Relaxed point defects in YAl3N4 (Cm)

Each is one defect in a periodic cell, named by the atoms that it adds and removes. Nearby atoms may have rearranged, and its site needn't be the most stable one. Unless it was free, the lattice is the bulk crystal's, which may come from another functional.

Co in place of one Al atom (Al26CoN36Y9, atomic moments summing to 3.6 μB), loosely relaxed in r2SCAN:
72
Lattice="0 -9.8108 0 9.134 0 5.03 -8.633 -4.9054 5.0634" pbc="T T T"
Y -0.002 -0.001 0.001
N 0.17 -8.158 1.323
N 0.149 -4.907 1.338
N 0.169 -1.655 1.323
Al 1.876 -8.167 2.05
Al 1.856 -4.905 2.077
Al 1.875 -1.645 2.05
Al -1.32 -8.152 2.426
Al -1.341 -4.905 2.441
Al -1.321 -1.658 2.425
N -1.226 -9.811 3.34
N 4.694 -8.172 3.436
N -1.218 -6.533 3.438
N 4.717 -4.906 3.427
N -1.218 -3.277 3.438
N 4.693 -1.64 3.436
N 1.269 -8.128 3.912
N 1.268 -1.679 3.913
N -4.587 -9.81 3.973
N -4.628 -6.536 3.958
N 1.295 -4.904 3.952
N -4.629 -3.275 3.959
Co 0.43 -9.808 4.441
Al -5.492 -11.44 4.482
Al -5.493 -8.182 4.481
Al 6.31 -8.176 4.468
Al 0.384 -6.514 4.471
Al -5.515 -4.906 4.47
Al 6.322 -4.906 4.461
Al 0.385 -3.296 4.471
Al 6.31 -1.636 4.467
Y 3.18 -11.438 5.039
Y -2.632 -9.812 5.037
Y 3.181 -8.186 5.039
Y 3.223 -4.906 5.038
Y -2.709 -6.543 5.054
Y -2.709 -3.27 5.054
N -2.551 -11.445 6.395
N 3.37 -9.812 6.39
N -2.551 -8.179 6.396
N 3.364 -6.549 6.374
N -2.561 -4.907 6.403
N 3.363 -3.264 6.375
N -5.798 -11.44 6.516
N -5.798 -8.181 6.516
N 6.04 -8.172 6.496
N 0.115 -6.54 6.515
N -5.805 -4.906 6.515
N 6.025 -4.905 6.496
N 0.114 -3.272 6.516
N 6.04 -1.639 6.496
N 0.118 -9.811 6.624
Al 5.081 -9.811 7.121
Al 5.07 -6.547 7.119
Al -0.856 -4.906 7.147
Al 5.069 -3.263 7.119
Al -0.853 -11.447 7.155
Al -0.853 -8.175 7.156
Al -4.035 -11.439 7.502
Al 1.889 -9.812 7.514
Al -4.035 -8.184 7.503
Al 1.894 -6.543 7.5
Al -4.041 -4.906 7.514
Al 1.893 -3.269 7.501
N 2.035 -11.449 8.49
N 2.034 -8.174 8.489
N 2.002 -4.906 8.483
N -1.434 -11.454 9.018
N -1.433 -8.167 9.019
N -1.434 -4.905 9.013
Y 0.511 -11.44 10.069
Y 0.513 -8.185 10.07

Co in place of one Al atom (Al26CoN36Y9, charge +2, atomic moments summing to 1.9 μB), loosely relaxed in r2SCAN:
72
Lattice="0 -9.8108 0 9.134 0 5.03 -8.633 -4.9054 5.0634" pbc="T T T"
N 0.12 -8.249 1.248
N 0.118 -1.565 1.245
N 0.119 -4.907 1.39
Al 1.831 -8.191 2.019
Al 1.829 -1.62 2.018
Al 1.847 -4.905 2.075
Al -1.338 -8.186 2.432
Al -1.337 -1.625 2.429
Al -1.387 -4.907 2.457
Al 4.421 -9.811 2.663
N -1.226 -9.812 3.405
N 4.614 -8.114 3.425
N 4.716 -4.906 3.394
N 4.611 -1.696 3.427
N -1.295 -6.558 3.483
N -1.297 -3.257 3.482
N -4.619 -9.811 3.929
N 1.26 -8.185 3.865
N 1.308 -4.905 3.948
N 1.257 -1.625 3.862
N -4.514 -6.526 4.052
N -4.519 -3.284 4.05
Al 0.384 -9.811 4.406
Al 0.4 -6.559 4.36
Al 6.332 -4.906 4.441
Al 0.398 -3.255 4.356
Al -5.472 -11.451 4.482
Al -5.47 -8.169 4.483
Al 6.205 -8.046 4.468
Al -5.486 -4.907 4.514
Al 6.204 -1.766 4.469
Y -2.703 -9.803 4.997
Y -8.604 -11.429 5.064
Y -8.604 -8.196 5.063
Y 3.118 -8.135 5.078
Y 3.258 -4.909 5.064
Y 3.113 -1.682 5.078
Y -2.612 -6.401 5.281
Y -2.62 -3.407 5.276
N 3.361 -9.814 6.338
N 0.195 -12.953 6.408
N -2.568 -11.476 6.367
N -2.568 -8.141 6.37
N 0.199 -6.67 6.409
N 3.421 -6.524 6.44
N 3.419 -3.293 6.438
N -5.845 -11.439 6.484
N 0.12 -9.811 6.492
N -5.845 -8.182 6.484
N 6.043 -8.179 6.452
N -5.728 -4.906 6.532
N 6.045 -4.907 6.48
N 6.041 -1.635 6.454
Co -0.355 -4.903 6.656
Al -0.839 -11.401 7.119
Al 5.066 -9.812 7.085
Al -0.837 -8.218 7.12
Al 5.129 -6.534 7.18
Al 5.127 -3.28 7.18
N -1.996 -4.918 7.39
Al -4.109 -11.416 7.46
Al 1.916 -9.811 7.501
Al -4.109 -8.204 7.461
Al 1.966 -6.549 7.551
Al 1.97 -3.266 7.556
N 2.037 -11.443 8.487
N 2.039 -8.18 8.486
N 2.005 -4.908 8.55
N -1.828 -4.907 8.798
N -1.409 -11.445 8.975
N -1.409 -8.176 8.977
Y 0.257 -4.905 9.916

Co in place of one Al atom (Al26CoN36Y9, charge -2, atomic moments summing to 2 μB), loosely relaxed in r2SCAN:
72
Lattice="0 -9.8108 0 9.134 0 5.03 -8.633 -4.9054 5.0634" pbc="T T T"
Y 0.006 -9.812 0.021
N 0.16 -8.104 1.271
N 0.136 -4.905 1.322
N 0.169 -1.705 1.275
Al 1.862 -8.12 2.045
Al 1.881 -1.694 2.032
Al 1.846 -4.906 2.063
Al -1.342 -8.151 2.376
Al -1.357 -4.907 2.429
Al -1.341 -1.662 2.375
N -1.309 -9.812 3.173
N 4.671 -8.181 3.426
N -1.25 -6.535 3.421
N 4.693 -4.906 3.44
N -1.245 -3.277 3.418
N 4.671 -1.629 3.427
N 1.354 -7.935 3.843
N 1.355 -1.852 3.837
N 1.236 -4.898 3.93
N -4.499 -9.811 4.033
Co 0.768 -9.82 4.035
N 7.187 -9.808 3.979
N 7.121 -6.573 4.005
N -4.605 -6.531 3.961
N -4.602 -3.282 3.958
N 7.123 -3.233 4.006
Al 0.379 -6.514 4.433
Al 0.379 -3.288 4.437
Al -5.443 -11.432 4.51
Al -5.445 -8.194 4.508
Al 6.265 -8.184 4.492
Al -5.505 -4.905 4.472
Al 6.283 -4.903 4.488
Al 6.267 -1.623 4.491
Y -2.463 -9.818 5.011
Y 3.147 -8.238 5.045
Y 3.158 -4.911 5.013
Y -2.694 -13.072 5.063
Y 3.158 -11.406 5.052
Y -2.697 -6.535 5.069
N -2.552 -11.434 6.406
N -2.553 -8.184 6.406
N 3.341 -6.544 6.369
N -2.568 -4.9 6.418
N 3.342 -3.286 6.369
N -5.78 -11.423 6.496
N 3.404 -9.82 6.484
N -5.774 -8.202 6.496
N 5.998 -8.149 6.476
N -5.81 -4.908 6.466
N 6.006 -4.908 6.498
N 5.999 -1.664 6.475
N 0.096 -6.541 6.558
N 0.098 -3.263 6.558
N 0.078 -9.805 7.068
Al 5.044 -6.545 7.111
Al 5.046 -3.273 7.109
Al -0.883 -11.423 7.23
Al 5.125 -9.812 7.172
Al -0.884 -8.19 7.23
Al -0.868 -4.903 7.177
Al -4.046 -11.434 7.505
Al -4.043 -8.189 7.508
Al 1.9 -6.549 7.517
Al -4.079 -4.906 7.506
Al 1.901 -3.271 7.518
Al 1.903 -9.814 7.576
N 2.106 -11.477 8.528
N 2.103 -8.152 8.53
N 2.007 -4.91 8.495
Y 0.492 -11.404 10.002
Y 0.492 -8.213 10.003

Co in place of one Al atom (Al26CoN36Y9, charge -4, atomic moments summing to 1.6 μB), loosely relaxed in r2SCAN:
72
Lattice="0 -9.8108 0 9.134 0 5.03 -8.633 -4.9054 5.0634" pbc="T T T"
Y -0.041 -9.806 0.068
N 0.143 -8.097 1.308
N 0.108 -4.931 1.263
N 0.167 -1.686 1.33
Al 1.852 -8.056 2.08
Al 1.794 -4.883 2.053
Al 1.876 -1.644 2.104
Al -3.744 -9.801 2.228
Al -1.433 -8.096 2.295
Al -1.435 -1.707 2.298
Al -1.374 -4.927 2.39
N -1.827 -9.804 2.823
N -1.287 -3.299 3.314
N 4.64 -8.187 3.433
N -1.273 -6.543 3.413
N 4.687 -1.642 3.374
N 4.655 -4.891 3.455
N 1.506 -7.707 3.826
N 1.131 -4.78 3.908
N 1.487 -1.777 3.899
N 7.153 -9.829 3.999
N 7.141 -6.561 3.964
N -4.629 -6.534 3.952
N -4.581 -3.299 3.975
N 7.172 -3.277 3.98
N -4.421 -9.813 4.129
Al 0.372 -6.457 4.395
Al 0.321 -3.114 4.409
Al -5.402 -11.402 4.501
Al -5.426 -8.24 4.484
Al 6.238 -8.155 4.465
Al -5.511 -4.904 4.507
Al 6.27 -4.922 4.472
Al 6.266 -1.675 4.45
Y -2.22 -9.847 5.009
Y 3.052 -4.954 4.961
Y -2.637 -13.034 5.056
Y 3.132 -8.289 5.103
Y -2.725 -6.548 5.056
Y 3.317 -11.432 5.176
Co 0.721 -10.433 5.258
N -2.658 -11.421 6.443
N -2.557 -8.195 6.385
N 5.981 -8.009 6.376
N 3.298 -6.542 6.367
N -2.576 -4.894 6.397
N 3.318 -3.394 6.396
N 5.959 -1.818 6.357
N -5.815 -11.387 6.467
N -5.818 -8.182 6.488
N -5.831 -4.876 6.505
N 5.996 -4.938 6.479
N 3.65 -9.824 6.581
N 0.079 -6.543 6.584
N 0.069 -3.342 6.698
N 0.017 -9.814 6.951
Al 5.004 -6.526 7.073
Al 5.037 -3.344 7.104
Al -0.925 -11.486 7.156
Al -0.894 -8.176 7.216
Al -0.896 -4.929 7.208
Al 1.98 -9.875 7.449
Al -4.126 -11.43 7.507
Al -4.069 -8.201 7.47
Al 1.886 -6.562 7.533
Al -4.082 -4.895 7.498
Al 1.87 -3.306 7.529
N 2.132 -11.487 8.504
N 2.098 -8.21 8.488
N 1.991 -4.94 8.559
Y 0.511 -11.439 9.957
Y 0.534 -8.186 10.017

Co in place of one Al atom (Al26CoN36Y9, charge -3, atomic moments summing to 1.1 μB), loosely relaxed in r2SCAN:
72
Lattice="0 -9.8108 0 9.134 0 5.03 -8.633 -4.9054 5.0634" pbc="T T T"
Y -0.043 -9.799 0.087
N 0.149 -8.097 1.335
N 0.106 -4.899 1.292
N 0.15 -1.688 1.335
Al 1.861 -8.076 2.103
Al 1.805 -4.879 2.058
Al 1.858 -1.643 2.107
Al -3.776 -9.809 2.215
Al -1.434 -8.097 2.307
Al -1.441 -1.7 2.306
Al -1.353 -4.896 2.439
N -1.824 -9.804 2.841
N 4.675 -8.176 3.401
N -1.26 -6.54 3.426
N 4.686 -4.906 3.441
N -1.269 -3.246 3.411
N 4.684 -1.647 3.378
N 1.518 -7.775 3.87
N 1.159 -4.814 3.914
N 1.436 -1.768 3.909
N 7.172 -9.825 3.981
N 7.172 -6.558 3.959
N -4.633 -6.527 3.956
N -4.628 -3.299 3.957
N 7.176 -3.269 3.973
N -4.456 -9.811 4.108
Al 6.265 -8.157 4.446
Al 0.391 -6.491 4.419
Al 6.269 -1.666 4.442
Al -5.432 -11.408 4.497
Al -5.439 -8.224 4.495
Al -5.542 -4.911 4.498
Al 6.292 -4.916 4.474
Al 0.367 -3.177 4.46
Y -2.28 -9.849 4.989
Y 3.084 -4.968 4.956
Y -2.72 -13.082 5.057
Y 3.295 -11.435 5.143
Y 3.208 -8.273 5.098
Y -2.728 -6.564 5.055
Co 0.7 -10.353 5.199
N -2.591 -11.448 6.396
N -2.558 -8.215 6.379
N 5.964 -8.024 6.368
N 3.313 -6.534 6.376
N -2.58 -4.922 6.402
N 3.305 -3.39 6.376
N 5.947 -1.807 6.363
N -5.808 -11.393 6.472
N -5.814 -8.179 6.503
N -5.836 -4.883 6.506
N 6.016 -4.92 6.5
N 3.579 -9.842 6.554
N 0.08 -6.545 6.564
N 0.072 -3.324 6.608
N 0.045 -9.801 6.913
Al 5.016 -6.515 7.086
Al 5.017 -3.34 7.095
Al -0.887 -11.475 7.169
Al -0.886 -8.17 7.204
Al -0.887 -4.928 7.182
Al -4.084 -11.428 7.48
Al 1.962 -9.856 7.488
Al -4.062 -8.204 7.473
Al 1.881 -6.558 7.519
Al -4.086 -4.907 7.498
Al 1.865 -3.304 7.516
N 2.097 -11.485 8.503
N 2.093 -8.198 8.496
N 1.959 -4.936 8.545
Y 0.518 -11.428 10.012
Y 0.53 -8.177 10.023

Co in place of one Al atom (Al26CoN36Y9, charge -1, atomic moments summing to 2.8 μB), loosely relaxed in r2SCAN:
72
Lattice="0 -9.8108 0 9.134 0 5.03 -8.633 -4.9054 5.0634" pbc="T T T"
Y 0.002 -9.811 0.008
N 0.16 -8.147 1.314
N 0.15 -4.907 1.334
N 0.159 -1.664 1.313
Al 1.863 -8.146 2.067
Al 1.857 -4.905 2.074
Al 1.862 -1.663 2.066
Al -1.331 -8.16 2.419
Al -1.335 -4.905 2.444
Al -1.332 -1.648 2.417
N -1.278 -9.81 3.308
N 4.701 -8.175 3.427
N -1.219 -6.536 3.43
N 4.712 -4.906 3.431
N -1.219 -3.272 3.429
N 4.7 -1.636 3.426
N 1.339 -8.064 3.899
N 1.28 -4.904 3.942
N 1.339 -1.743 3.899
N -4.575 -9.811 3.984
N 7.184 -6.554 3.971
N -4.619 -6.534 3.963
N -4.62 -3.277 3.963
N 7.184 -3.257 3.972
Co 0.412 -9.81 4.397
Al 0.407 -6.532 4.448
Al 0.406 -3.277 4.447
Al -5.486 -11.439 4.487
Al -5.486 -8.184 4.487
Al 6.306 -8.179 4.47
Al -5.513 -4.906 4.48
Al 6.316 -4.906 4.468
Al 6.306 -1.631 4.468
Y 3.194 -11.431 5.039
Y -2.606 -9.812 5.033
Y 3.194 -8.195 5.04
Y 3.199 -4.909 5.025
Y -2.698 -6.546 5.052
Y -2.698 -3.267 5.051
N -2.552 -11.447 6.397
N 3.364 -9.814 6.413
N -2.552 -8.177 6.398
N 3.362 -6.54 6.375
N -2.564 -4.906 6.4
N 3.361 -3.276 6.374
N -5.791 -11.431 6.504
N -5.791 -8.19 6.504
N 6.021 -8.163 6.486
N 0.112 -6.541 6.524
N -5.815 -4.905 6.511
N 6.028 -4.905 6.499
N 0.111 -3.271 6.523
N 6.019 -1.648 6.484
N 0.091 -9.811 6.73
Al 5.082 -9.811 7.132
Al 5.064 -6.54 7.119
Al -0.858 -4.906 7.145
Al 5.063 -3.271 7.118
Al -0.858 -11.439 7.171
Al -0.858 -8.183 7.172
Al -4.038 -11.44 7.5
Al 1.875 -9.813 7.519
Al -4.038 -8.182 7.499
Al 1.895 -6.542 7.501
Al -4.052 -4.905 7.507
Al 1.894 -3.272 7.5
N 2.047 -11.458 8.495
N 2.046 -8.167 8.495
N 2.007 -4.907 8.486
N -1.428 -4.905 9.014
Y 0.508 -11.433 10.059
Y 0.509 -8.19 10.06

Co in place of one Al atom (Al26CoN36Y9, charge +1, atomic moments summing to 4.5 μB), loosely relaxed in r2SCAN:
72
Lattice="0 -9.8108 0 9.134 0 5.03 -8.633 -4.9054 5.0634" pbc="T T T"
N 0.167 -8.169 1.349
N 0.146 -4.909 1.341
N 0.166 -1.645 1.347
Al 1.892 -8.174 2.03
Al 1.891 -1.637 2.03
Al 1.854 -4.906 2.08
Al -1.334 -8.132 2.424
Al -1.343 -4.906 2.442
Al -1.334 -1.679 2.423
N -1.162 -9.811 3.357
N 4.695 -8.17 3.439
N -1.212 -6.536 3.448
N 4.722 -4.906 3.425
N -1.212 -3.276 3.447
N 4.694 -1.642 3.438
N 1.253 -8.17 3.912
N 1.253 -1.639 3.911
N -4.573 -9.81 3.978
N -4.636 -6.536 3.957
N 1.297 -4.905 3.958
N -4.637 -3.273 3.956
Al -5.492 -11.436 4.475
Co 0.442 -9.81 4.451
Al -5.494 -8.185 4.475
Al 6.317 -8.174 4.464
Al 0.378 -6.504 4.491
Al -5.521 -4.906 4.462
Al 6.329 -4.906 4.458
Al 0.378 -3.307 4.49
Al 6.316 -1.637 4.463
Y 3.187 -11.44 5.039
Y -2.613 -9.812 5.044
Y 9.128 -9.812 5.032
Y 3.187 -8.179 5.038
Y 3.237 -4.907 5.04
Y -2.723 -13.079 5.056
Y -2.723 -6.544 5.056
N -2.562 -11.439 6.394
N 3.375 -9.811 6.383
N -2.562 -8.185 6.395
N 3.362 -6.552 6.374
N -2.56 -4.906 6.4
N 3.361 -3.26 6.374
N -5.805 -11.442 6.517
N -5.806 -8.18 6.517
N 6.043 -8.173 6.504
N 0.112 -6.543 6.509
N -5.8 -4.905 6.514
N 6.027 -4.905 6.498
N 0.113 -3.269 6.51
N 6.042 -1.637 6.503
N 0.095 -9.813 6.553
Al 5.08 -9.811 7.125
Al 5.065 -6.543 7.122
Al -0.858 -4.906 7.145
Al 5.065 -3.266 7.122
Al -0.862 -11.462 7.152
Al -0.862 -8.161 7.153
Al -4.042 -11.437 7.506
Al 1.896 -9.81 7.506
Al -4.044 -8.185 7.505
Al 1.892 -6.542 7.499
Al -4.032 -4.906 7.518
Al 1.892 -3.269 7.499
N 2.023 -11.44 8.48
N 2.023 -8.181 8.48
N 1.992 -4.906 8.481
N -1.42 -11.452 9.014
N -1.42 -8.169 9.015
N -1.432 -4.905 9.01
Y 0.519 -11.446 10.08
Y 0.519 -8.182 10.08

Co in place of one Al atom (Al26CoN36Y9, charge +4, atomic moments summing to 1.9 μB), loosely relaxed in r2SCAN:
72
Lattice="0 -9.8108 0 9.134 0 5.03 -8.633 -4.9054 5.0634" pbc="T T T"
Y 0.114 -9.815 0.158
N 0.109 -8.091 1.381
N 0.135 -4.909 1.416
N 0.107 -1.727 1.382
Al 1.842 -4.905 2.135
Al 1.69 -7.862 2.21
Al 1.689 -1.949 2.21
Al -1.364 -8.151 2.511
Al -1.359 -4.91 2.521
Al -1.365 -1.669 2.512
N -1.133 -9.815 3.408
N 4.955 -8.111 3.37
N 4.737 -4.907 3.446
N 4.959 -1.704 3.368
N -1.306 -6.544 3.582
N -1.309 -3.277 3.582
N -4.589 -9.807 3.939
N 1.337 -8.132 4.016
N -4.58 -6.519 3.966
Al -5.533 -4.903 3.973
N 1.271 -4.903 4
N -4.579 -3.284 3.964
N 1.337 -1.675 4.015
Al -5.472 -11.432 4.441
Al -5.474 -8.184 4.441
Al 0.452 -9.81 4.48
Al 6.49 -8.134 4.507
Al 0.375 -6.525 4.528
Al 6.354 -4.904 4.478
Al 0.373 -3.283 4.529
Al 6.492 -1.674 4.507
Y -2.641 -9.816 4.977
Y -8.596 -8.234 5.041
Y 3.366 -8.166 4.969
Y 3.366 -1.646 4.967
Y 3.224 -4.908 5.07
Y -2.732 -6.397 5.266
Y -2.735 -3.411 5.266
N -2.56 -11.47 6.336
N 3.393 -9.812 6.308
N -2.56 -8.155 6.334
N -6.024 -4.904 6.298
N 3.423 -6.575 6.393
N 3.424 -3.239 6.389
N 0.121 -9.809 6.486
N 6.078 -8.182 6.476
N 0.107 -6.565 6.508
N 6.06 -4.906 6.501
N 0.108 -3.243 6.507
N 6.079 -1.628 6.477
N -5.795 -11.427 6.56
N -5.795 -8.192 6.56
N -4.842 -4.91 6.602
Al -0.842 -11.408 7.123
Al 5.092 -9.811 7.097
Al -0.842 -8.211 7.124
Al 5.155 -6.561 7.111
Al 5.155 -3.249 7.109
Al 1.91 -12.94 7.412
Al 1.921 -9.813 7.441
Al 1.908 -6.684 7.414
Al -0.151 -4.905 7.413
Al -4.022 -11.378 7.481
Al -4.021 -8.248 7.479
Co -3.643 -4.906 7.77
N 1.791 -4.906 8.286
N 2.05 -11.416 8.471
N 2.049 -8.21 8.471
N -1.369 -11.409 8.979
N -1.369 -8.21 8.979
N -1.301 -4.904 8.96
Y 0.538 -11.393 10.07

Co in place of one Al atom (Al26CoN36Y9, charge +3, atomic moments summing to 1.1 μB), loosely relaxed in r2SCAN:
72
Lattice="0 -9.8108 0 9.134 0 5.03 -8.633 -4.9054 5.0634" pbc="T T T"
Y 0.142 -9.81 0.171
N 0.113 -8.087 1.392
N 0.128 -4.909 1.425
N 0.113 -1.728 1.391
Al 1.839 -4.906 2.14
Al 1.758 -7.986 2.163
Al 1.757 -1.824 2.162
Al -1.36 -8.142 2.514
Al -1.363 -4.907 2.533
Al -1.36 -1.673 2.514
Co 4.894 -9.81 2.73
N -1.136 -9.813 3.406
N 4.934 -8.121 3.368
N 4.741 -4.906 3.44
N 4.938 -1.69 3.363
N -1.321 -6.535 3.598
N -1.322 -3.279 3.598
N -4.594 -9.809 3.934
N -4.599 -3.273 3.949
N 1.334 -8.141 3.996
N -4.599 -6.532 3.95
N 1.268 -4.905 4.002
N 1.335 -1.666 3.996
Al -5.546 -4.904 4.173
Al -5.478 -11.431 4.449
Al -5.476 -8.188 4.448
Al 0.452 -9.81 4.475
Al 6.488 -8.151 4.504
Al 0.374 -6.534 4.515
Al 6.355 -4.904 4.482
Al 0.374 -3.277 4.514
Al 6.489 -1.66 4.502
Y -2.646 -9.813 4.969
Y 3.35 -8.18 4.96
Y 3.352 -1.633 4.958
Y -8.594 -11.398 5.054
Y -8.592 -8.231 5.055
Y 3.226 -4.906 5.059
Y -2.778 -6.382 5.286
Y -2.781 -3.434 5.284
N -2.556 -11.472 6.329
N 3.382 -9.813 6.314
N -2.556 -8.156 6.329
N -6.045 -4.906 6.3
N 3.42 -6.581 6.369
N -4.703 -4.908 6.385
N 3.419 -3.234 6.367
N 0.117 -9.811 6.49
N 6.073 -8.179 6.476
N 0.12 -6.562 6.516
N 6.058 -4.905 6.502
N 0.122 -3.246 6.515
N 6.073 -1.632 6.476
N -5.791 -11.438 6.553
N -5.792 -8.184 6.553
Al -0.841 -11.419 7.125
Al 5.087 -9.811 7.095
Al -0.841 -8.203 7.125
Al 5.137 -6.555 7.116
Al 5.136 -3.255 7.115
Al 1.934 -12.958 7.431
Al 1.913 -9.811 7.447
Al 1.934 -6.663 7.432
Al -0.145 -4.904 7.427
Al -4.014 -11.38 7.471
Al -4.015 -8.245 7.47
N 1.817 -4.905 8.297
N 2.044 -11.417 8.475
N 2.046 -8.205 8.474
N -1.372 -11.416 8.987
N -1.37 -8.204 8.988
N -1.269 -4.905 8.991
